Relaxed surfaces of SrMg2As2 (P-3m1)

Miller indices refer to the conventional cell with roughly a = 4.4 Å, c = 7.4 Å. A slab's termination, or an adsorbate's site, needn't be the most stable one. Unless it was free, the lattice is the bulk crystal's, which may come from another functional.

A (11-22) slab (12 As, 12 Mg and 6 Sr atoms), relaxed in r2SCAN+rVV10:
30
Lattice="7.6236 0 0 0 8.5964 0 0 0 26.6518" pbc="T T F"
As 2.694 4.794 7.702
Mg 5.102 5.485 8.264
Sr 3.986 2.182 8.669
Mg 2.764 6.825 9.243
As 5.127 7.896 9.437
As 6.422 3.699 9.635
Mg 1.314 4.333 9.866
Sr 7.561 0.939 10.583
Mg 6.358 6.043 10.975
As 1.249 6.764 11.367
As 2.543 2.55 11.487
Mg 5.091 3.288 11.908
Sr 3.815 8.39 12.355
Mg 2.511 4.915 12.819
As 5.068 5.601 13.27
As 6.367 1.451 13.382
Mg 1.301 2.137 13.833
Sr 7.62 7.258 14.297
Mg 6.345 3.763 14.744
As 1.269 4.501 15.165
As 2.563 0.288 15.285
Mg 5.078 1.009 15.677
Sr 3.874 6.112 16.069
Mg 2.498 2.718 16.786
As 5.013 3.353 17.017
As 6.308 7.752 17.215
Mg 1.048 0.226 17.408
Sr 7.449 4.869 17.983
Mg 6.333 1.566 18.388
As 1.118 2.257 18.95

A (01-12) slab (24 As, 24 Mg and 12 Sr atoms), relaxed in r2SCAN+rVV10:
60
Lattice="8.803 0 0 0 10.6134 0 0 0 31.312" pbc="T T F"
Sr 0 2.157 7.837
As 2.14 0.179 8.168
As 6.663 0.179 8.168
Mg 0 9.34 8.206
Mg 4.402 9.627 8.223
As 4.402 7.552 9.83
As 0 7.419 9.9
Mg 2.179 8.953 10.228
Mg 6.624 8.953 10.228
Sr 2.259 5.334 10.425
Sr 6.544 5.334 10.425
Mg 2.289 1.532 10.477
Mg 6.514 1.532 10.477
As 0 3.05 10.734
As 4.402 3.066 10.861
As 2.201 10.324 12.511
As 6.602 10.324 12.511
Mg 0 1.161 12.743
Mg 4.402 1.195 12.81
Sr 0 8.058 13.033
Sr 4.402 8.072 13
Mg 0 4.317 13.17
Mg 4.402 4.299 13.22
As 2.198 5.785 13.513
As 6.605 5.785 13.513
As 0 2.435 15.099
As 4.402 2.432 15.173
Mg 2.196 3.9 15.448
Mg 6.607 3.9 15.448
Sr 2.197 0.169 15.656
Sr 6.606 0.169 15.656
Mg 2.196 7.052 15.864
Mg 6.607 7.052 15.864
As 4.402 8.521 16.139
As 0 8.518 16.213
As 2.198 5.167 17.799
As 6.605 5.167 17.799
Mg 0 6.636 18.142
Mg 4.402 6.653 18.092
Sr 0 2.894 18.279
Sr 4.402 2.88 18.312
Mg 4.402 9.757 18.502
Mg 0 9.791 18.569
As 2.201 0.628 18.801
As 6.602 0.628 18.801
As 4.402 7.886 20.451
As 0 7.902 20.578
Mg 2.289 9.42 20.835
Mg 6.514 9.42 20.835
Sr 2.259 5.618 20.887
Sr 6.544 5.618 20.887
Mg 2.179 1.999 21.084
Mg 6.624 1.999 21.084
As 0 3.534 21.412
As 4.402 3.4 21.482
As 2.14 0.16 23.144
As 6.663 0.16 23.144
Mg 4.402 1.325 23.089
Mg 0 1.612 23.106
Sr 0 8.795 23.475

A (02-21) slab (24 As, 24 Mg and 12 Sr atoms), relaxed in r2SCAN+rVV10:
60
Lattice="8.803 0 0 -2.2008 15.2522 0 0 0 26.4726" pbc="T T F"
Sr 0.007 4.002 7.815
Mg 2.175 8.374 8.113
Mg 6.626 8.37 8.086
As 2.154 5.848 8.485
As 6.648 5.841 8.454
As 4.405 9.535 8.73
As -0.005 9.598 8.785
Mg 4.41 6.74 9.427
Sr 2.209 11.725 9.541
Mg -0.011 6.909 9.589
Sr 6.591 11.703 9.565
Mg 2.25 1.125 9.929
Mg 6.549 1.133 9.954
As 0.001 13.84 10.268
As 4.398 13.848 10.28
As 0.004 2.325 10.469
As 4.392 2.303 10.643
Mg 6.607 14.85 11.334
Sr 2.231 4.579 11.364
Sr 6.57 4.578 11.351
Mg 4.403 9.315 11.394
Mg 2.193 14.869 11.405
Mg -0.003 9.364 11.467
As -0.01 6.749 12.244
As 4.408 6.732 12.17
As 2.215 10.468 12.415
As 6.587 10.433 12.478
Mg 6.59 7.833 13.212
Mg 2.211 7.857 13.178
Sr 0.002 12.632 13.235
Sr 4.4 12.628 13.237
Mg 0.012 2.175 13.261
Mg 4.392 2.15 13.294
As 6.618 14.827 13.995
As 2.187 14.792 14.057
As 6.612 3.259 14.229
As 2.194 3.275 14.303
Mg 6.606 0.644 15.005
Mg 2.199 0.693 15.078
Sr 0.032 5.43 15.122
Sr 4.371 5.429 15.109
Mg 2.209 10.391 15.068
Mg 6.597 10.41 15.138
As 2.21 7.705 15.829
As 6.598 7.683 16.004
As 0.004 11.412 16.192
As 4.4 11.42 16.205
Mg 0.053 8.875 16.519
Mg 4.352 8.883 16.543
Mg 6.613 3.098 16.883
Sr 2.193 13.535 16.932
Sr 6.613 13.557 16.907
Mg 2.193 3.267 17.046
As 6.608 0.409 17.687
As 2.197 0.473 17.743
As -0.046 4.167 18.018
As 4.448 4.16 17.988
Mg -0.024 1.638 18.386
Mg 4.427 1.634 18.359
Sr 6.595 6.006 18.657

A (21-33) slab (18 As, 18 Mg and 9 Sr atoms), relaxed in r2SCAN+rVV10:
45
Lattice="8.5964 0 0 -1.1268 11.5906 0 0 0 27.5373" pbc="T T F"
As 3.649 9.314 7.674
Mg 4.341 7.056 8.662
Sr 1.032 8.238 8.863
As 3.586 2.019 8.964
Mg 5.638 9.549 9.243
Mg 3.099 11.141 9.426
As 6.749 7.268 9.837
Sr 1.081 0.924 10.221
As 2.546 6.047 10.267
Mg 5.579 2.04 10.492
Mg 3.188 3.648 10.937
As 5.71 11.437 11.041
Sr -0.205 5.068 11.385
As 1.431 10.13 11.418
Mg 4.908 6.321 11.553
Mg 2.151 7.716 12.276
As 5.63 3.891 12.356
Sr 7.272 9.037 12.494
Mg 3.803 10.42 12.647
As 1.42 2.664 12.76
Mg 2.138 0.172 13.537
As 4.478 7.983 13.588
Sr 7.261 1.542 13.769
As 0.319 6.69 13.949
Mg 3.786 2.911 14.001
As 4.505 0.419 14.778
Mg 0.995 4.254 14.891
Sr 6.122 5.636 15.043
As -0.833 10.783 15.182
Mg 2.647 6.958 15.261
Mg -0.11 8.353 15.984
As 3.367 4.543 16.12
Sr 5.003 9.606 16.152
As 7.684 3.236 16.496
Mg 1.61 11.025 16.6
Mg 0.346 1.044 17.045
Sr 4.844 2.159 17.317
As 2.251 8.627 17.27
As 6.645 7.406 17.7
Mg 1.698 3.533 18.111
Mg 7.756 5.125 18.295
As 2.339 1.064 18.574
Sr 3.766 6.436 18.675
Mg 0.456 7.618 18.875
As 1.149 5.36 19.864
